Relaxed point defects in In4Se3 (Pnnm)

Each is one defect in a periodic cell, named by the atoms that it adds and removes. Nearby atoms may have rearranged, and its site needn't be the most stable one. Unless it was free, the lattice is the bulk crystal's, which may come from another functional.

One interstitial In atom (In49Se36, charge -3), relaxed in r2SCAN+rVV10:
85
Lattice="0 0 12.2961 12.3687 0 0 0 15.3017 0" pbc="T T T"
In 0.225 2.811 0.045
In 7.345 1.044 1.098
In 4.008 3.527 1.357
Se 10.325 1.152 1.998
Se 10.492 6.313 2
In 7.898 7.234 1.983
In 4.409 8.151 2.017
Se 1.884 9.147 1.993
In 5.935 10.464 2.024
Se 10.845 11.115 2.004
In 8.32 11.878 1.96
Se 1.481 4.275 2.051
In 6.39 4.876 2.113
Se 1.897 14.138 2.075
In 4.891 14.175 2.105
Se 4.08 1.917 3.862
In 1.735 0.612 4.023
Se 4.18 6.449 4.039
In 11.118 8.775 4.008
In 6.822 0.965 4.134
In 0.176 2.899 4.118
Se 7.874 3.756 4.114
In 10.348 4.601 4.076
In 1.241 6.525 4.109
Se 8.163 8.917 4.051
In 2.005 10.838 4.088
Se 4.512 11.67 4.108
In 12.147 12.529 4.063
Se 8.162 13.546 4.054
In 10.538 14.811 4.075
In 4.904 14.141 5.974
Se 10.249 1.169 6.104
In 4.109 3.354 6.13
Se 10.482 6.349 6.125
In 7.9 7.271 6.111
In 4.403 8.078 6.115
Se 1.872 9.068 6.119
In 5.924 10.401 6.134
Se 10.83 11.066 6.096
In 8.312 11.826 6.098
Se 1.988 14.236 6.061
Se 1.592 4.219 6.154
In 6.451 4.896 6.15
In 7.198 1.037 7.188
In 10.363 4.561 8.149
In 11.168 8.762 8.142
In 2.062 10.889 8.106
Se 4.525 11.805 8.071
In 12.166 12.497 8.108
Se 8.187 13.569 8.129
In 10.613 14.788 8.086
In 1.784 0.556 8.153
In 0.186 2.829 8.186
Se 7.862 3.786 8.192
Se 4.188 6.464 8.209
Se 8.185 8.901 8.177
Se 4.206 1.696 8.283
In 1.26 6.464 8.28
Se 1.9 14.102 10.142
In 4.951 14.227 10.144
Se 10.422 1.12 10.177
Se 1.563 4.105 10.225
Se 10.471 6.285 10.225
In 7.902 7.23 10.232
In 4.402 8.214 10.182
Se 1.886 9.201 10.199
In 5.898 10.542 10.188
Se 10.856 11.128 10.182
In 8.329 11.869 10.19
In 7.505 0.995 10.281
In 6.35 4.897 10.25
In 4.078 3.264 10.682
In 1.773 0.451 12.24
Se 4.394 0.884 12.221
In 1.22 6.491 12.239
Se 4.173 6.566 12.225
In 11.131 8.779 12.235
Se 8.166 8.954 12.247
In 12.147 12.483 12.236
Se 8.156 13.616 12.226
Se 7.863 3.788 12.295
In 10.367 4.506 12.264
In 2.083 10.927 12.262
Se 4.554 11.85 12.276
In 10.616 14.796 12.267

One interstitial In atom (In49Se36, charge +2, atomic moments summing to 0.6 μB), loosely relaxed in r2SCAN+rVV10:
85
Lattice="0 0 12.2961 12.3687 0 0 0 15.3017 0" pbc="T T T"
In 1.513 6.183 0.037
Se 4.255 6.499 0.004
In 1.756 0.432 0.068
Se 4.284 1.399 0.095
In 0.197 2.718 0.084
Se 7.786 3.42 0.097
In 10.269 4.29 0.118
In 10.803 9.068 0.06
In 2.039 11.029 0.149
Se 4.524 11.904 0.098
In 12.087 12.56 0.051
Se 8.026 13.889 0.1
In 10.552 14.861 0.058
Se 1.633 4.148 2.037
Se 10.495 6.262 1.977
Se 1.809 9.061 2.007
Se 10.667 11.133 2.035
Se 10.413 1.174 2.15
In 4.136 3.266 2.06
In 6.449 4.816 2.102
In 7.935 7.158 2.078
In 4.36 8.148 2.093
In 5.85 10.488 2.103
In 8.17 12.028 2.072
In 7.438 1.135 2.174
Se 1.915 14.128 2.168
In 4.899 14.165 2.194
In 1.76 0.585 4.137
Se 4.248 1.563 4.134
Se 7.893 3.595 4.129
In 10.344 4.626 4.114
In 1.234 6.513 4.138
Se 4.195 6.483 4.141
Se 8.099 8.817 4.128
In 11.05 8.812 4.134
Se 4.408 11.705 4.137
In 12.233 12.515 4.104
Se 8.062 13.739 4.135
In 10.548 14.722 4.133
In 0.083 2.8 4.154
In 1.955 10.67 4.156
In 7.409 1.128 6.074
Se 10.391 1.173 6.104
Se 1.891 14.129 6.114
In 4.864 14.162 6.086
In 4.138 3.268 6.201
Se 1.64 4.165 6.235
In 6.455 4.811 6.168
In 7.938 7.152 6.178
In 4.36 8.149 6.185
In 5.851 10.489 6.166
Se 10.668 11.156 6.231
In 8.167 12.036 6.21
Se 10.49 6.24 6.261
Se 1.801 9.043 6.293
In 10.266 4.276 8.124
In 2.03 11.02 8.149
In 1.747 0.435 8.21
Se 4.277 1.403 8.168
In 0.209 2.732 8.206
Se 7.783 3.395 8.171
In 1.522 6.189 8.234
In 10.802 9.094 8.204
Se 4.516 11.887 8.172
In 12.091 12.574 8.197
Se 8.017 13.899 8.179
In 10.544 14.868 8.202
Se 4.264 6.499 8.284
Se 8.054 8.805 8.263
In 7.43 1.095 10.287
Se 10.38 1.196 10.281
In 4.159 3.055 10.282
Se 1.673 3.957 10.285
In 6.427 4.676 10.271
Se 10.197 5.857 10.262
In 7.795 7.093 10.273
In 12.343 7.651 10.272
In 4.504 8.214 10.292
Se 2.106 9.449 10.302
In 5.88 10.626 10.287
Se 10.639 11.326 10.277
In 8.156 12.234 10.285
Se 1.921 14.104 10.286
In 4.875 14.207 10.28
Se 8.049 8.806 12.279

One interstitial In atom (In49Se36, charge -2, atomic moments summing to 0.5 μB), loosely relaxed in r2SCAN+rVV10:
85
Lattice="0 0 12.2961 12.3687 0 0 0 15.3017 0" pbc="T T T"
In 0.266 2.828 0.037
In 7.419 1.082 1.217
In 4.023 3.509 1.383
Se 10.327 1.146 2.006
Se 1.499 4.267 2.05
Se 10.5 6.281 1.983
In 7.923 7.219 1.97
In 4.396 8.148 2.007
Se 1.873 9.14 1.992
In 5.913 10.465 2.006
Se 10.798 11.137 1.994
In 8.279 11.907 1.973
In 6.386 4.888 2.11
Se 1.909 14.134 2.071
In 4.861 14.15 2.052
Se 4.093 1.902 3.869
In 1.743 0.591 4.032
Se 4.205 6.459 4.039
In 11.111 8.782 4.006
Se 8.155 8.894 4.049
In 12.121 12.502 4.048
In 0.188 2.887 4.11
Se 7.873 3.777 4.114
In 10.36 4.591 4.079
In 1.247 6.53 4.105
In 1.999 10.836 4.086
Se 4.501 11.683 4.1
Se 8.144 13.563 4.074
In 10.538 14.799 4.084
In 6.817 1.01 4.156
In 4.856 14.094 6.001
Se 10.245 1.164 6.109
In 4.11 3.373 6.121
Se 10.5 6.344 6.127
In 7.928 7.262 6.123
In 4.388 8.087 6.113
Se 1.858 9.063 6.119
In 5.917 10.396 6.117
Se 10.807 11.084 6.103
In 8.291 11.831 6.112
Se 1.97 14.22 6.071
Se 1.601 4.209 6.154
In 6.445 4.916 6.154
In 7.27 1.021 7.121
In 10.359 4.539 8.14
In 2.054 10.89 8.103
Se 4.521 11.797 8.074
In 12.163 12.502 8.119
Se 8.168 13.584 8.138
In 10.608 14.79 8.106
In 1.797 0.555 8.154
Se 4.237 1.678 8.24
In 0.205 2.833 8.185
Se 7.858 3.742 8.183
Se 4.2 6.475 8.208
In 11.155 8.774 8.164
Se 8.172 8.907 8.181
In 1.259 6.476 8.278
In 4.94 14.21 10.13
Se 10.418 1.138 10.185
Se 1.604 4.084 10.223
In 6.36 4.91 10.223
Se 10.469 6.258 10.219
In 7.915 7.232 10.238
In 4.384 8.209 10.2
Se 1.877 9.21 10.201
In 5.899 10.523 10.183
Se 10.836 11.143 10.184
In 8.31 11.887 10.217
Se 1.911 14.121 10.156
In 7.507 1.056 10.29
In 4.117 3.251 10.625
Se 4.409 0.949 12.229
In 1.216 6.501 12.228
Se 4.168 6.549 12.229
In 11.136 8.78 12.233
Se 8.173 8.953 12.25
In 12.135 12.482 12.239
Se 8.127 13.667 12.239
In 1.786 0.457 12.251
Se 7.863 3.738 12.279
In 10.37 4.468 12.25
In 2.069 10.929 12.267
Se 4.54 11.85 12.269
In 10.617 14.796 12.259

One interstitial Se atom (In48Se37, charge +2), relaxed in r2SCAN+rVV10:
85
Lattice="0 0 12.2961 12.3687 0 0 0 15.3017 0" pbc="T T T"
In 0.211 2.826 0.086
In 1.135 6.585 0.232
Se 10.04 5.934 1.694
In 7.666 7.093 1.853
In 4.404 8.217 1.906
Se 1.976 9.319 1.906
In 7.436 1.06 2.029
Se 10.39 1.15 2.004
In 4.036 3.147 1.962
In 6.361 4.651 1.973
In 5.907 10.546 1.972
In 8.248 12.035 1.994
Se 1.906 14.143 2.041
In 4.862 14.223 2.041
Se 1.602 4.155 2.054
Se 10.771 11.123 2.063
Se 12.165 7.186 3.381
Se 7.812 3.491 4.043
In 10.285 4.542 3.961
Se 8.099 8.659 4.007
In 10.665 9.221 4.013
In 2.095 10.899 4.04
In 1.692 0.561 4.065
Se 4.224 1.489 4.073
In 0.16 2.891 4.074
Se 4.279 6.578 4.054
Se 4.555 11.823 4.066
In 12.255 12.594 4.057
Se 8.097 13.761 4.05
In 10.579 14.802 4.055
In 1.786 6.571 4.812
In 7.44 1.102 6.045
Se 10.779 10.991 6.01
In 8.289 11.972 6.042
Se 10.38 1.166 6.087
In 4.082 3.303 6.063
Se 1.579 4.26 6.117
In 6.444 4.75 6.082
Se 1.956 9.09 6.089
In 5.92 10.559 6.112
Se 1.913 14.165 6.096
In 4.874 14.224 6.12
Se 10.402 6.115 6.167
In 7.922 7.09 6.198
In 4.568 8.169 6.243
In 1.719 0.568 8.092
Se 4.212 1.548 8.104
In 10.185 4.378 8.122
Se 4.522 11.782 8.145
Se 8.087 13.704 8.082
In 10.547 14.741 8.068
Se 7.716 3.44 8.156
Se 4.188 6.471 8.206
In 11.067 8.729 8.214
Se 8.111 8.8 8.18
In 2.062 10.823 8.188
In 12.256 12.552 8.257
In 0.026 2.737 8.44
In 1.184 6.505 8.491
In 7.399 1.039 10.112
Se 10.402 1.095 10.142
Se 1.846 14.141 10.137
In 4.852 14.175 10.139
In 4.042 3.232 10.206
In 6.328 4.818 10.183
Se 10.4 6.065 10.197
In 7.915 7.102 10.215
In 4.374 8.151 10.249
In 5.95 10.444 10.201
Se 10.753 11.155 10.199
In 8.252 12.019 10.186
Se 1.556 4.11 10.287
Se 1.872 9.16 10.254
In 10.143 4.13 12.077
In 12.193 12.528 12.125
In 1.679 0.475 12.249
Se 4.221 1.409 12.207
Se 7.648 3.295 12.167
Se 8.052 8.834 12.211
In 2.145 11.023 12.208
Se 4.614 11.911 12.211
Se 8.083 13.781 12.242
Se 4.125 6.474 12.271
In 11.027 8.717 12.257
In 10.581 14.787 12.265

One interstitial Se atom (In48Se37, charge +4), relaxed in r2SCAN+rVV10:
85
Lattice="0 0 12.2961 12.3687 0 0 0 15.3017 0" pbc="T T T"
In 0.182 2.653 0.007
Se 4.252 6.525 0.025
Se 8.072 8.739 0.004
In 1.667 6.009 0.066
In 10.633 9.31 0.093
Se 12.297 7.618 1.599
Se 10.284 5.974 1.899
In 7.453 1.063 2.029
Se 10.412 1.178 2.025
In 4.159 3.126 2.016
Se 1.642 4.051 1.993
In 6.485 4.659 2.036
Se 2.014 9.271 1.962
Se 10.691 11.238 2.005
In 8.167 12.151 2.03
Se 1.941 14.097 2.034
In 4.883 14.181 2.047
In 7.809 7.109 2.096
In 4.496 8.159 2.118
In 5.853 10.594 2.057
Se 8.132 8.831 4.04
In 1.781 0.472 4.063
Se 4.293 1.437 4.101
Se 7.89 3.468 4.102
In 10.355 4.414 4.144
Se 4.197 6.435 4.069
In 10.973 8.942 4.148
Se 4.461 11.817 4.117
Se 8.065 13.832 4.119
In 10.571 14.815 4.061
In 0.205 2.749 4.195
In 1.329 6.399 4.205
In 1.999 10.863 4.168
In 12.175 12.561 4.205
In 4.161 3.25 6.109
Se 1.657 4.117 6.13
In 6.473 4.811 6.105
Se 10.491 6.29 6.06
In 7.919 7.183 6.128
In 4.424 8.091 6.138
Se 1.857 9.006 6.104
In 5.873 10.462 6.122
Se 10.708 11.128 6.125
In 8.2 12.005 6.115
Se 10.482 1.149 6.166
In 7.499 1.151 6.179
Se 1.873 14.136 6.172
In 4.884 14.145 6.191
In 0.066 2.757 8.085
Se 7.9 3.563 8.146
In 12.301 12.532 8.073
In 1.776 0.567 8.205
Se 4.258 1.551 8.194
In 10.351 4.599 8.15
Se 4.233 6.442 8.198
In 1.27 6.48 8.173
Se 8.132 8.83 8.181
In 11.101 8.786 8.174
In 2.016 10.685 8.202
Se 4.471 11.711 8.169
Se 8.091 13.712 8.193
In 10.563 14.71 8.194
In 7.426 1.103 10.125
Se 10.394 1.154 10.166
In 4.126 3.287 10.249
In 6.464 4.786 10.164
In 7.983 7.101 10.161
In 4.384 8.16 10.184
In 5.892 10.484 10.187
Se 1.944 14.109 10.172
In 4.914 14.16 10.153
Se 1.603 4.224 10.34
Se 10.53 6.219 10.277
Se 1.825 9.034 10.314
Se 10.749 11.061 10.348
In 8.223 11.996 10.263
In 10.274 4.227 12.077
Se 4.303 1.446 12.227
Se 7.795 3.403 12.218
In 2.072 10.99 12.151
Se 4.544 11.842 12.235
Se 8.05 13.834 12.24
In 1.81 0.429 12.251
In 12.2 12.628 12.271
In 10.547 14.841 12.251

One interstitial Se atom (In48Se37, charge -2), relaxed in r2SCAN+rVV10:
85
Lattice="0 0 12.2961 12.3687 0 0 0 15.3017 0" pbc="T T T"
Se 8.094 8.799 0.005
In 2.042 11.038 0.006
Se 4.548 11.872 0.038
In 12.032 12.46 0.01
In 10.573 14.814 0.049
In 1.715 0.369 0.073
Se 4.304 1.248 0.052
Se 8.035 3.621 0.052
Se 8.022 13.876 0.054
In 0.175 2.664 0.206
In 10.734 4.798 0.177
Se 0.488 6.579 0.672
In 4.297 8.138 1.943
In 7.443 1.21 2.029
In 6.427 4.711 2.033
Se 10.373 1.19 2.086
In 4.216 3.004 2.101
Se 1.768 3.872 2.136
In 7.607 7.212 2.07
Se 1.889 9.333 2.08
In 5.877 10.458 2.073
Se 10.659 11.175 2.071
In 8.173 12.068 2.073
Se 1.967 14.018 2.135
In 4.939 14.167 2.148
Se 10.061 6.216 2.332
In 1.129 6.509 3.638
Se 4.12 6.505 4.026
In 11.014 8.726 4.034
In 0.292 2.808 4.141
Se 8.004 8.845 4.139
In 2.034 11.03 4.123
Se 4.551 11.819 4.126
In 12.024 12.467 4.101
Se 8.048 13.843 4.111
In 10.582 14.842 4.148
In 1.702 0.408 4.166
Se 4.284 1.327 4.185
Se 7.784 3.477 4.152
In 10.297 4.344 4.184
In 4.326 8.196 6.033
In 7.936 7.121 6.149
Se 1.836 9.24 6.137
In 7.37 1.142 6.166
Se 10.32 1.242 6.156
In 4.144 3.139 6.182
Se 1.685 4.084 6.176
In 6.387 4.819 6.215
Se 10.446 6.14 6.203
In 5.913 10.468 6.187
Se 10.622 11.188 6.166
In 8.155 12.134 6.189
Se 1.997 14.031 6.175
In 4.943 14.117 6.184
In 1.21 6.667 7.81
In 0.266 2.779 8.122
Se 4.209 6.559 8.104
In 2.005 11.039 8.15
In 12.035 12.545 8.129
In 1.72 0.416 8.2
Se 4.304 1.329 8.189
Se 7.835 3.487 8.231
In 10.331 4.371 8.243
Se 8.089 8.804 8.195
Se 4.518 11.827 8.212
Se 8.033 13.941 8.197
In 10.588 14.901 8.206
In 11.043 8.871 8.283
In 4.436 8.243 10.122
Se 10.441 6.198 10.196
Se 1.938 9.358 10.239
Se 10.635 11.357 10.173
In 8.167 12.22 10.239
In 4.913 14.173 10.238
Se 10.398 1.199 10.307
In 4.292 3.001 10.292
Se 1.716 3.542 10.332
In 7.912 7.142 10.262
In 5.958 10.535 10.32
Se 1.932 14.078 10.267
In 7.495 1.239 10.394
In 6.475 4.775 10.394
In 1.718 6.305 10.711
Se 4.235 6.51 12.134
In 11.29 8.786 12.128

One interstitial Se atom (In48Se37, charge -4), relaxed in r2SCAN+rVV10:
85
Lattice="0 0 12.2961 12.3687 0 0 0 15.3017 0" pbc="T T T"
Se 8.351 8.631 0.04
In 2.049 11.077 0
Se 4.555 11.909 0.043
In 12.052 12.543 0.035
In 1.687 0.359 0.072
Se 4.279 1.237 0.058
Se 7.983 3.611 0.051
Se 8.012 13.979 0.066
In 10.585 14.895 0.051
In 0.145 2.674 0.199
In 10.596 4.718 0.159
Se 0.206 6.6 0.578
In 7.401 1.226 2.03
In 6.371 4.77 2.03
In 4.39 8.131 1.955
Se 1.959 9.295 2.019
In 5.951 10.447 2.035
Se 10.658 11.239 2.019
In 8.185 12.127 2.029
Se 10.331 1.211 2.131
In 4.175 3.04 2.078
Se 1.714 3.866 2.124
In 7.874 7.1 2.145
Se 1.971 14.023 2.149
In 4.923 14.174 2.178
Se 10.147 5.839 2.648
In 1.034 6.512 3.457
Se 4.226 6.498 4.036
In 11.048 8.661 4.003
In 0.173 2.829 4.148
Se 7.612 3.359 4.113
Se 8.01 8.886 4.094
In 2.052 10.953 4.095
Se 4.577 11.762 4.1
In 12.048 12.421 4.106
Se 8.05 13.809 4.122
In 10.591 14.786 4.118
In 1.688 0.456 4.182
Se 4.274 1.389 4.186
In 10.113 4.169 4.799
Se 10.267 1.12 6.147
In 4.385 8.165 6.058
Se 1.873 9.195 6.138
In 7.316 1.151 6.192
In 4.164 3.239 6.188
Se 1.684 4.077 6.188
In 6.457 4.882 6.179
In 8.113 7.207 6.18
In 5.935 10.46 6.177
Se 10.661 11.142 6.179
In 8.202 12.091 6.192
Se 2.023 14.001 6.162
In 4.946 14.141 6.154
Se 10.753 6.924 6.324
In 10.206 4.319 7.687
In 1.244 6.613 7.726
In 0.168 2.781 8.127
In 2.025 11.005 8.141
In 12.055 12.518 8.131
In 1.7 0.439 8.161
Se 4.291 1.36 8.174
Se 7.707 3.441 8.244
Se 4.297 6.558 8.153
Se 4.548 11.812 8.21
Se 8.012 13.923 8.18
In 10.578 14.848 8.219
Se 8.043 8.863 8.292
In 11.058 8.808 8.474
Se 10.406 5.901 9.982
In 8.017 7.062 10.241
In 4.481 8.232 10.192
Se 10.604 11.518 10.227
Se 1.943 14.084 10.247
In 4.904 14.207 10.239
Se 10.393 1.221 10.258
In 4.238 3.004 10.305
Se 1.662 3.529 10.331
Se 2.017 9.371 10.252
In 5.964 10.553 10.297
In 8.13 12.292 10.289
In 7.489 1.266 10.352
In 6.415 4.796 10.372
In 1.618 6.324 10.675
In 11.335 8.963 12.022
Se 4.158 6.494 12.17

One interstitial Se atom (In48Se37, charge +1, atomic moments summing to 0.7 μB), relaxed in r2SCAN+rVV10:
85
Lattice="0 0 12.2961 12.3687 0 0 0 15.3017 0" pbc="T T T"
In 0.237 2.809 0.084
In 1.101 6.581 0.281
Se 9.984 6.021 1.695
In 7.595 7.144 1.877
In 4.373 8.248 1.903
Se 1.937 9.321 1.913
In 7.445 1.102 2.026
Se 10.395 1.165 2.007
In 4.1 3.077 1.96
Se 1.677 4.07 2.041
In 6.383 4.655 1.969
In 5.907 10.564 1.986
Se 10.744 11.143 2.038
In 8.252 12.067 1.987
Se 1.909 14.119 2.032
In 4.874 14.202 2.029
Se 0.012 6.844 3.241
In 10.381 4.604 3.939
Se 7.878 3.53 4.035
Se 8.083 8.712 3.994
Se 8.074 13.802 4.041
In 1.702 0.516 4.064
Se 4.247 1.432 4.082
In 0.193 2.861 4.076
Se 4.427 6.605 4.062
In 10.832 9.005 4.096
In 2.039 10.874 4.067
Se 4.51 11.809 4.07
In 12.16 12.525 4.079
In 10.582 14.807 4.057
In 1.943 6.44 4.753
In 7.452 1.137 6.031
Se 10.384 1.176 6.087
In 4.15 3.251 6.07
Se 1.651 4.197 6.132
In 6.487 4.755 6.066
Se 10.425 6.199 6.136
Se 1.92 9.019 6.075
In 5.916 10.582 6.115
Se 10.705 11.132 6.104
In 8.24 12.075 6.086
Se 1.899 14.137 6.104
In 4.863 14.195 6.137
In 7.911 7.13 6.151
In 4.548 8.203 6.273
In 1.714 0.532 8.102
Se 4.22 1.516 8.115
Se 7.777 3.472 8.141
In 10.243 4.435 8.1
Se 4.452 11.762 8.144
Se 8.044 13.799 8.124
In 10.548 14.783 8.11
Se 4.189 6.473 8.213
Se 8.096 8.81 8.172
In 11.043 8.783 8.197
In 1.978 10.826 8.169
In 12.097 12.479 8.179
In 0.062 2.743 8.418
In 1.18 6.517 8.479
In 7.351 1.065 10.123
Se 1.864 14.125 10.136
In 4.829 14.139 10.134
Se 10.374 1.163 10.154
In 4.061 3.211 10.206
In 6.35 4.811 10.162
Se 10.412 6.1 10.192
In 7.912 7.114 10.208
In 5.913 10.453 10.19
Se 10.68 11.158 10.216
In 8.194 12.065 10.187
Se 1.58 4.093 10.279
In 4.341 8.156 10.259
Se 1.842 9.167 10.256
In 10.193 4.189 12.099
In 1.689 0.441 12.231
Se 4.246 1.367 12.188
Se 7.695 3.339 12.169
Se 8.025 8.851 12.197
In 2.092 11.047 12.206
Se 4.574 11.906 12.208
In 12.092 12.49 12.196
Se 8.062 13.821 12.24
In 10.582 14.822 12.245
Se 4.102 6.485 12.285
In 10.987 8.727 12.29

One interstitial Se atom (In48Se37, charge +3, atomic moments summing to 0.7 μB), loosely relaxed in r2SCAN+rVV10:
85
Lattice="0 0 12.2961 12.3687 0 0 0 15.3017 0" pbc="T T T"
Se 4.304 6.469 0.006
Se 7.992 8.717 0.001
In 12.186 12.615 0.025
In 10.513 9.349 0.201
Se 12.011 7.632 1.682
Se 10.18 5.961 1.914
In 7.464 1.082 2.024
Se 10.419 1.18 2.026
In 4.126 3.132 2.016
Se 1.669 4.135 1.958
In 6.458 4.651 2.014
Se 1.936 9.232 1.992
In 8.121 12.151 2.04
Se 1.949 14.082 2.032
In 4.897 14.173 2.043
In 7.709 7.13 2.126
In 4.425 8.142 2.057
In 5.816 10.566 2.06
Se 10.656 11.28 2.061
In 0.32 2.806 4.041
In 1.776 0.45 4.073
Se 4.302 1.419 4.083
Se 7.903 3.458 4.093
In 1.339 6.423 4.13
Se 4.205 6.458 4.07
Se 8.142 8.835 4.056
In 1.988 10.859 4.148
Se 4.454 11.805 4.116
Se 8.047 13.849 4.117
In 10.564 14.823 4.066
In 10.386 4.356 4.17
In 11 8.941 4.277
In 12.176 12.577 4.268
In 4.194 3.217 6.102
Se 1.706 4.117 6.08
In 6.499 4.79 6.116
Se 10.506 6.253 6.064
In 7.941 7.162 6.128
In 4.42 8.105 6.14
Se 1.863 9.028 6.123
In 5.869 10.474 6.136
In 8.178 12.049 6.135
In 7.528 1.149 6.163
Se 10.473 1.141 6.161
Se 10.69 11.209 6.197
Se 1.89 14.093 6.156
In 4.917 14.155 6.175
Se 4.303 1.464 8.145
In 0.205 2.809 8.083
Se 7.932 3.538 8.146
In 1.304 6.455 8.141
In 1.782 0.533 8.177
In 10.393 4.544 8.153
Se 4.255 6.444 8.193
Se 8.143 8.821 8.173
In 11.113 8.795 8.196
In 2.009 10.704 8.216
Se 4.459 11.736 8.178
In 12.281 12.55 8.153
Se 8.091 13.743 8.223
In 10.57 14.753 8.205
In 7.448 1.107 10.149
In 7.994 7.081 10.144
Se 10.409 1.181 10.189
In 4.186 3.18 10.213
Se 1.687 4.055 10.198
In 6.471 4.766 10.174
In 4.425 8.13 10.215
In 5.864 10.496 10.191
Se 1.948 14.115 10.184
In 4.911 14.162 10.18
Se 10.543 6.224 10.252
Se 1.848 9.026 10.318
In 8.206 11.998 10.27
Se 10.72 11.027 10.399
In 1.528 6.268 12.048
In 10.335 4.249 12.068
Se 7.841 3.427 12.227
In 2.04 10.949 12.202
Se 4.512 11.825 12.242
Se 8.054 13.836 12.244
In 1.805 0.435 12.266
Se 4.324 1.415 12.254
In 0.293 2.743 12.26
In 10.558 14.851 12.252

One interstitial Se atom (In48Se37, charge -1, atomic moments summing to 0.6 μB), relaxed in r2SCAN+rVV10:
85
Lattice="0 0 12.2961 12.3687 0 0 0 15.3017 0" pbc="T T T"
Se 4.301 1.271 0.044
Se 8.026 3.601 0.04
Se 8.079 8.792 0.002
In 2.021 11.002 0.004
Se 4.521 11.859 0.028
In 12.031 12.465 0.01
In 1.722 0.387 0.061
In 10.66 4.748 0.145
Se 8.028 13.871 0.067
In 10.574 14.821 0.052
In 0.18 2.689 0.169
Se 0.401 6.592 0.645
In 7.452 1.196 2.036
In 6.442 4.703 2.028
In 4.297 8.157 1.974
Se 10.392 1.19 2.092
In 4.211 3.022 2.096
Se 1.755 3.874 2.124
In 7.63 7.204 2.073
Se 1.874 9.301 2.077
In 5.868 10.474 2.066
Se 10.667 11.17 2.076
In 8.179 12.062 2.084
Se 1.953 14.044 2.127
In 4.922 14.16 2.138
Se 10.084 6.198 2.319
In 1.143 6.482 3.618
Se 4.118 6.488 4.021
In 0.291 2.805 4.142
Se 7.792 3.473 4.144
In 11.018 8.722 4.059
Se 8.007 8.844 4.132
In 2.01 10.985 4.123
Se 4.517 11.798 4.133
In 12.02 12.459 4.122
Se 8.047 13.839 4.113
In 1.721 0.419 4.17
Se 4.288 1.365 4.196
In 10.305 4.343 4.188
In 10.582 14.835 4.151
In 4.337 8.169 6.037
In 7.947 7.132 6.149
Se 1.828 9.163 6.145
In 7.371 1.122 6.159
Se 10.334 1.238 6.16
In 4.14 3.187 6.184
Se 1.673 4.135 6.175
In 6.419 4.811 6.2
Se 10.465 6.148 6.201
In 5.9 10.461 6.185
Se 10.613 11.184 6.172
In 8.144 12.127 6.188
Se 1.982 14.045 6.185
In 4.923 14.111 6.185
In 1.232 6.639 7.904
In 0.254 2.79 8.111
Se 4.232 6.537 8.128
In 1.981 10.973 8.149
In 12.043 12.544 8.126
In 1.73 0.434 8.203
Se 4.294 1.37 8.181
Se 7.847 3.472 8.215
In 10.329 4.384 8.24
Se 8.096 8.812 8.195
Se 4.486 11.807 8.203
Se 8.029 13.936 8.193
In 10.578 14.892 8.205
In 11.032 8.877 8.266
In 4.497 8.273 10.093
Se 10.443 6.2 10.188
Se 1.946 9.281 10.249
Se 10.642 11.352 10.172
In 8.186 12.239 10.246
In 4.891 14.171 10.237
Se 10.396 1.192 10.3
In 4.306 3.025 10.291
Se 1.739 3.678 10.311
In 6.514 4.758 10.342
In 7.921 7.141 10.251
In 5.96 10.588 10.302
Se 1.924 14.086 10.26
In 7.49 1.212 10.375
In 1.831 6.32 10.893
Se 4.285 6.538 12.132
In 11.192 8.851 12.132

In in place of one Se atom (In49Se35, charge +1), relaxed in r2SCAN+rVV10:
84
Lattice="0 0 12.2961 12.3687 0 0 0 15.3017 0" pbc="T T T"
In 10.441 4.57 0.001
In 1.23 6.5 0.011
Se 4.188 6.479 0.014
In 11.024 8.815 0.007
In 1.978 10.792 0.008
In 12.076 12.419 0.011
In 10.634 14.773 0.001
In 4.138 3.122 1.688
Se 10.506 1.194 2.007
In 6.411 4.83 1.972
In 5.886 10.465 2.042
Se 1.909 14.26 1.952
Se 1.723 4.17 2.066
Se 10.474 6.278 2.09
In 7.921 7.18 2.053
In 4.381 8.136 2.066
Se 1.843 9.075 2.08
Se 10.645 11.16 2.09
In 8.166 12.075 2.094
In 7.683 1.338 2.156
In 4.707 13.972 2.233
Se 4.336 1.479 3.945
In 1.797 0.53 4.083
In 0.308 2.863 4.092
Se 7.85 3.534 4.052
In 10.362 4.431 4.063
In 1.326 6.47 4.114
Se 4.269 6.477 4.132
Se 8.075 8.815 4.135
In 11.051 8.805 4.141
In 1.958 10.861 4.097
Se 4.448 11.759 4.098
In 12.046 12.467 4.118
Se 8.047 13.947 4.05
In 10.619 14.845 4.1
Se 10.406 1.211 6.148
Se 1.72 4.095 6.14
In 6.309 4.873 6.138
Se 10.478 6.149 6.14
In 6.027 10.435 6.119
In 8.16 12.249 6.146
Se 1.964 14.169 6.143
In 7.452 1.237 6.172
In 4.174 3.074 6.164
In 7.972 7.098 6.15
In 4.38 8.194 6.156
Se 1.852 9.112 6.152
Se 10.623 11.25 6.159
In 4.898 14.161 6.159
In 1.786 0.529 8.196
In 0.311 2.876 8.211
Se 7.842 3.56 8.245
In 10.359 4.438 8.231
In 1.268 6.507 8.16
Se 4.245 6.475 8.173
Se 8.073 8.818 8.151
In 11.035 8.819 8.164
In 1.958 10.858 8.209
Se 4.451 11.743 8.192
In 12.054 12.484 8.201
In 10.587 14.836 8.187
Se 8.024 13.925 8.252
Se 4.325 1.469 8.372
In 4.682 13.936 10.043
In 7.712 1.431 10.181
Se 1.707 4.227 10.2
Se 10.482 6.284 10.204
In 7.914 7.153 10.226
In 4.374 8.12 10.239
Se 1.838 9.073 10.234
Se 10.657 11.159 10.226
In 8.169 12.055 10.205
Se 10.507 1.192 10.278
In 6.329 4.848 10.321
In 5.889 10.439 10.263
Se 1.88 14.2 10.294
In 4.086 3.079 10.682
In 2.108 0.739 12.244
In 5.824 0.308 12.258
In 0.336 2.937 12.266
Se 7.989 3.627 12.281
Se 8.069 8.842 12.287
Se 4.449 11.745 12.292
Se 8.112 13.749 12.293
